Relaxed structures: amorphous Si65Ba35 oxide

A learned potential made each cell by melting and quenching, and DFT then relaxed it at 0 K.

A cell of the glass, with its volume free (Ba13O61Si24), relaxed in r2SCAN+rVV10:
98
Lattice="11.4832 0 0 0 11.4832 0 0 0 11.4832" pbc="T T T"
O 8.907 11.069 0.034
O 0.167 1.855 0.085
O 5.285 8.597 0.205
Si 1.534 1.065 0.278
Ba 4.026 4.17 0.324
O 10.604 9.153 0.322
O 3.274 6.843 0.371
O 7.037 1.406 0.5
O 6.581 4.545 0.61
Si 1.605 7.113 0.554
Si 9.047 9.545 0.651
O 1.138 11.001 0.751
Si 4.26 7.894 1.222
O 2.505 1.926 1.311
Ba 11.412 4.127 1.292
O 3.19 8.931 1.802
O 1.075 6.829 2.013
Si 6.949 1.275 2.126
Si 7.014 4.251 2.108
O 8.899 9.359 2.212
O 8.636 4.389 2.404
O 4.965 7.107 2.406
O 5.61 0.338 2.478
O 6.526 2.77 2.622
O 2.719 4.15 2.727
O 8.237 0.665 2.778
Si 2.439 2.567 2.861
O 2.97 11.132 2.982
Si 2.463 9.584 3.101
O 6.292 5.139 3.242
O 0.917 9.411 3.293
Ba 10.822 0.161 3.37
Si 4.309 0.404 3.444
O 1.003 2.228 3.456
O 3.818 1.942 3.584
Ba 10.404 7.71 3.55
O 10.808 4.866 3.693
Si 5.803 6.625 3.751
Si 9.351 4.27 3.899
O 6.975 7.613 4.174
Ba 7.378 10.163 4.168
O 9.322 2.717 4.365
O 3.323 8.931 4.385
Ba 2.284 6.253 4.596
O 4.824 11.115 4.811
O 4.817 6.261 4.97
O 9.892 9.861 4.961
O 8.514 5.049 5.076
Ba 5.09 3.574 5.376
Si 3.917 9.902 5.57
Si 8.959 1.908 5.803
O 7.465 1.351 5.895
Ba 0.514 3.248 5.852
O 10.285 1.078 6.062
O 2.591 1.905 6.124
O 2.659 10.733 6.108
O 0.142 5.845 6.312
Si 9.635 9.508 6.504
O 10.028 7.905 6.581
O 3.149 4.64 6.723
Si 8.388 4.615 6.66
O 4.81 9.202 6.668
O 8.06 9.655 6.824
O 9.138 3.19 6.924
Ba 6.701 7.366 6.887
Si 2.511 0.6 6.985
O 6.858 4.577 7.102
Si 10.59 6.56 7.281
O 9.154 5.738 7.534
O 10.556 10.207 7.65
O 1.119 0.3 7.814
Ba 6.393 11.292 7.786
O 1.573 9.062 8.012
O 3.711 0.655 8.157
Si 0.582 10.25 8.247
Si 3.147 4.541 8.321
O 1.926 5.526 8.849
O 11.124 6.752 8.822
O 2.689 3.038 8.9
Ba 3.481 7.897 8.996
Ba 10.607 1.667 9.14
O 4.452 5.051 9.136
O 6.129 8.443 9.23
Si 3.504 1.704 9.426
Si 0.451 5.533 9.548
O 7.998 1.194 9.557
Ba 6.853 3.71 9.616
O 11.142 4.166 9.668
O 0.275 10.524 9.855
O 4.895 2.146 10.045
O 2.481 0.941 10.442
O 6.504 10.686 10.552
Si 6.502 9.028 10.653
Si 7.625 0.372 10.881
O 0.864 5.994 11.094
O 1.501 8.537 11.21
O 7.955 8.637 11.292
Si 0.496 9.819 11.285

A cell of the glass, with its volume free (Ba13O61Si24), relaxed in r2SCAN+rVV10:
98
Lattice="11.6353 0 0 0 11.6353 0 0 0 11.6353" pbc="T T T"
O 7.321 5.722 0.014
O 3.484 7.722 0.043
O 10.302 2.091 0.091
Si 7.345 7.353 0.095
Si 0.264 2.378 0.317
O 3.118 11.415 0.419
O 0.795 0.949 0.885
O 6.268 3.534 0.861
O 8.013 1.6 1.214
Si 6.358 1.87 1.178
O 0.457 3.7 1.181
Ba 5.308 10.506 1.292
Si 2.266 0.562 1.533
Ba 9.707 4.591 1.635
Si 3.452 7.397 1.643
Si 11.015 8.276 1.577
O 7.56 7.773 1.654
O 2.395 6.275 1.944
O 11.155 6.734 1.915
O 0.634 9.182 2.03
Ba 3.914 3.961 2.113
O 4.938 6.952 2.23
O 2.853 1.831 2.286
O 3.211 8.849 2.359
O 9.739 8.938 2.436
O 5.69 1.567 2.568
O 2.064 11.168 2.872
Si 8.47 8.075 2.968
Si 1.877 9.575 2.969
O 10.05 2.789 3.482
O 8.937 6.672 3.651
Si 5.212 6.7 3.829
O 5.502 10.553 3.803
O 6.577 5.895 4.048
Ba 9.731 0.263 4.094
Ba 0.917 6.154 4.141
O 7.628 8.952 4.065
O 3.919 5.824 4.315
O 1.723 9.024 4.477
Ba 4.106 0.991 4.573
O 5.201 8.075 4.667
Si 6.144 9.427 4.689
Si 8.046 5.896 4.846
Si 9.919 3.522 4.893
O 8.407 4.296 4.871
O 4.569 3.413 5.207
O 10.985 4.633 5.286
O 11.177 10.317 5.486
Si 4.144 4.865 5.684
Si 0.661 9.204 5.812
O 7.958 11.411 5.845
O 11.573 7.748 5.926
O 9.865 2.282 6.012
O 8.209 6.606 6.236
O 2.607 4.944 6.314
O 6.111 9.746 6.308
O 5.136 5.64 6.651
Ba 9.171 9.016 6.815
Si 6.7 11.273 6.821
O 5.54 0.741 6.903
Ba 6.685 3.536 7.125
O 1.646 9.472 7.072
Ba 3.787 7.97 7.204
Si 9.719 2.457 7.651
Ba 10.815 5.852 7.679
O 9.22 3.93 7.925
Si 2.36 4.705 7.926
O 1.282 3.502 8.016
O 8.473 1.493 8.1
O 11.016 1.877 8.444
O 7.175 10.953 8.409
O 3.76 4.169 8.626
O 1.845 6.043 8.607
O 9.824 10.82 8.621
O 1.875 0.93 8.799
Si 8.562 0.072 8.915
Si 0.913 2.187 8.917
O 10.497 8.096 9.022
Ba 0.519 10.25 9.288
Ba 4.299 0.329 9.545
O 4.651 6.558 9.573
O 4.214 9.182 9.556
O 5.99 4.285 9.863
Si 4.458 4.942 9.891
O 8.492 0.534 10.488
O 0.878 2.732 10.469
Si 10.066 7.574 10.469
Si 4.562 7.932 10.466
O 10.344 6.019 10.711
O 8.22 3.272 10.841
O 8.485 7.941 10.784
Si 6.94 4.209 11.176
O 3.739 4.711 11.27
Ba 1.217 5.678 11.291
O 5.974 8.092 11.291
Si 8.764 1.811 11.417
O 5.784 1.078 11.542
O 10.896 8.52 11.595
